Relaxed structures: Fm-3m Al(111) on Pmc21 ScAlN2(110) [wurtzite (10-10)]

10 cells of Al(111) on 2 of ScAlN2(110), with [1-21] along [001]; the film is strained by +1.3% and −3.5% in the plane and +1.2% along its normal. The learned potential PET-MAD placed the film on the substrate, for up to three pairs of terminations. DFT then relaxed up to 6 Å on each side of the interface, with the rest of the substrate held and the rest of the film rigid, and the same atoms of each slab alone.

The interface (Al88N56Sc28), relaxed in r2SCAN+rVV10:
172
Lattice="4.9339 0 0 0 13.5687 0 0 0 46.08" pbc="T T F"
Sc 2.516 4.677 6.751
Sc 2.516 11.462 6.751
N 4.404 1.122 6.868
N 4.497 4.73 6.91
N 4.404 7.907 6.868
N 4.497 11.514 6.91
Al 2.668 1.223 7.233
Al 2.668 8.007 7.233
Sc 4.923 2.88 7.741
Al 0.035 6.357 7.717
N 1.935 6.409 7.684
Sc 4.923 9.665 7.741
Al 0.035 13.141 7.717
N 1.935 13.193 7.684
N 2.164 2.896 7.845
N 2.164 9.681 7.845
Sc 2.455 6.293 9.711
N 4.607 6.376 9.68
Sc 2.455 13.078 9.711
N 4.607 13.16 9.68
N 4.436 2.754 9.769
Al 2.566 2.873 9.763
N 4.436 9.538 9.769
Al 2.566 9.657 9.763
Al 0.078 1.21 10.643
N 1.969 1.298 10.573
Al 0.078 7.995 10.643
N 1.969 8.082 10.573
N 2.157 4.477 10.73
Sc 4.924 4.517 10.686
N 2.157 11.261 10.73
Sc 4.924 11.301 10.686
N 4.626 1.225 12.547
N 4.626 8.01 12.547
Sc 2.464 1.184 12.571
Al 2.559 4.495 12.616
Sc 2.464 7.968 12.571
Al 2.559 11.279 12.616
N 4.437 4.391 12.675
N 4.437 11.176 12.675
Al 0.092 2.847 13.542
N 1.97 2.951 13.483
Al 0.092 9.631 13.542
N 1.97 9.735 13.483
N 2.159 6.117 13.61
Sc 4.931 6.158 13.587
N 2.159 12.901 13.61
Sc 4.931 12.943 13.587
N 4.626 2.852 15.444
N 4.626 9.636 15.444
Sc 2.464 2.81 15.467
Al 2.559 6.121 15.513
Sc 2.464 9.594 15.467
Al 2.559 12.906 15.513
N 4.437 6.018 15.571
N 4.437 12.802 15.571
Al 0.092 4.473 16.438
N 1.97 4.577 16.38
Al 0.092 11.258 16.438
N 1.97 11.361 16.38
N 2.159 0.959 16.507
Sc 4.931 1 16.483
N 2.159 7.743 16.507
Sc 4.931 7.785 16.483
N 4.626 4.478 18.34
N 4.626 11.262 18.34
Al 2.559 0.963 18.409
Sc 2.464 4.436 18.364
Al 2.559 7.748 18.409
Sc 2.464 11.221 18.364
N 4.437 0.86 18.467
N 4.437 7.644 18.467
Al 0.092 6.1 19.334
N 1.97 6.203 19.276
Al 0.092 12.884 19.334
N 1.97 12.988 19.276
N 2.159 2.585 19.403
Sc 4.931 2.627 19.38
N 2.159 9.37 19.403
Sc 4.931 9.411 19.38
N 4.625 6.123 21.242
N 4.622 12.897 21.215
N 4.444 2.513 21.347
Al 2.564 2.598 21.284
Sc 2.459 6.092 21.284
Al 2.559 9.368 21.32
Sc 2.467 12.862 21.251
N 4.445 9.28 21.368
Al 0.103 0.951 22.177
N 1.979 1.06 22.15
N 2.154 4.206 22.27
Sc 4.933 4.276 22.262
Al 0.092 7.736 22.253
N 1.985 7.844 22.263
N 2.15 11.008 22.261
Sc 4.931 11.067 22.255
N 4.627 0.96 24.038
Sc 2.471 0.952 24.14
N 4.612 7.741 24.149
Al 2.546 11.077 24.142
N 4.431 4.125 24.245
Al 2.548 4.187 24.155
N 4.421 10.988 24.235
Sc 2.421 7.739 24.298
Al 0.089 2.538 25.032
Al 0.056 9.409 25.04
N 1.968 2.685 25.14
N 2.114 5.764 25.1
N 1.933 9.618 25.133
N 2.143 12.689 25.074
Sc 4.863 5.894 25.23
Sc 4.891 12.775 25.196
Al 2.222 2.432 27.029
Al 2.216 5.254 26.976
Al 2.094 10.112 26.964
Al 2.287 12.958 27.012
Al 4.694 0.969 27.604
Al 4.676 3.717 27.665
Al 4.527 9.014 27.74
Al 4.674 11.697 27.821
Al 4.536 6.346 27.994
Al 2.034 7.688 27.976
Al 2.886 0.928 29.834
Al 0.468 2.275 29.949
Al 2.882 3.626 29.89
Al 2.861 11.799 29.959
Al 0.453 13.146 30.027
Al 0.439 4.953 30.099
Al 2.848 6.312 30.148
Al 2.907 9.105 30.096
Al 0.455 10.411 30.051
Al 0.402 7.718 30.162
Al 1.264 0.922 32.37
Al 3.731 2.279 32.37
Al 1.264 3.636 32.37
Al 3.731 4.993 32.37
Al 1.264 6.35 32.37
Al 3.731 7.707 32.37
Al 1.264 9.063 32.37
Al 3.731 10.42 32.37
Al 1.264 11.777 32.37
Al 3.731 13.134 32.37
Al 4.553 0.922 34.693
Al 2.086 2.279 34.693
Al 4.553 3.636 34.693
Al 2.086 4.993 34.693
Al 4.553 6.35 34.693
Al 2.086 7.707 34.693
Al 4.553 9.063 34.693
Al 2.086 10.42 34.693
Al 4.553 11.777 34.693
Al 2.086 13.134 34.693
Al 2.939 0.917 37.008
Al 0.472 2.274 37.008
Al 2.939 3.631 37.008
Al 0.472 4.988 37.008
Al 2.939 6.344 37.008
Al 0.472 7.701 37.008
Al 2.939 9.058 37.008
Al 0.472 10.415 37.008
Al 2.939 11.772 37.008
Al 0.472 13.129 37.008
Al 1.316 0.909 39.344
Al 3.783 2.266 39.344
Al 1.316 3.623 39.344
Al 3.783 4.98 39.344
Al 1.316 6.337 39.344
Al 3.783 7.694 39.344
Al 1.316 9.051 39.344
Al 3.783 10.407 39.344
Al 1.316 11.764 39.344
Al 3.783 13.121 39.344

The strained slab of Fm-3m Al(111) alone (Al60), relaxed in r2SCAN+rVV10:
60
Lattice="4.9339 0 0 0 13.5687 0 0 0 25.6" pbc="T T F"
Al 4.63 0.929 6.986
Al 2.163 2.286 6.985
Al 4.63 3.642 6.985
Al 2.163 5 6.985
Al 4.63 6.356 6.985
Al 2.163 7.713 6.985
Al 4.63 9.07 6.985
Al 2.163 10.427 6.985
Al 4.63 11.784 6.985
Al 2.163 13.141 6.985
Al 2.987 0.931 9.339
Al 0.52 2.288 9.339
Al 2.987 3.644 9.339
Al 0.52 5.001 9.339
Al 2.987 6.358 9.339
Al 0.52 7.715 9.339
Al 2.987 9.072 9.339
Al 0.52 10.429 9.339
Al 2.987 11.786 9.339
Al 0.52 13.143 9.339
Al 1.364 0.935 11.638
Al 3.831 2.292 11.638
Al 1.364 3.649 11.638
Al 3.831 5.005 11.638
Al 1.364 6.362 11.638
Al 3.831 7.719 11.638
Al 1.364 9.076 11.638
Al 3.831 10.433 11.638
Al 1.364 11.79 11.638
Al 3.831 13.147 11.638
Al 4.654 0.935 13.961
Al 2.187 2.292 13.961
Al 4.654 3.649 13.961
Al 2.187 5.005 13.961
Al 4.654 6.362 13.961
Al 2.187 7.719 13.961
Al 4.654 9.076 13.961
Al 2.187 10.433 13.961
Al 4.654 11.79 13.961
Al 2.187 13.147 13.961
Al 3.04 0.93 16.276
Al 0.573 2.287 16.276
Al 3.04 3.643 16.276
Al 0.573 5 16.276
Al 3.04 6.357 16.276
Al 0.573 7.714 16.276
Al 3.04 9.071 16.276
Al 0.573 10.428 16.276
Al 3.04 11.785 16.276
Al 0.573 13.142 16.276
Al 1.417 0.922 18.612
Al 3.884 2.279 18.612
Al 1.417 3.636 18.612
Al 3.884 4.993 18.612
Al 1.417 6.349 18.612
Al 3.884 7.706 18.612
Al 1.417 9.063 18.612
Al 3.884 10.42 18.612
Al 1.417 11.777 18.612
Al 3.884 13.134 18.612
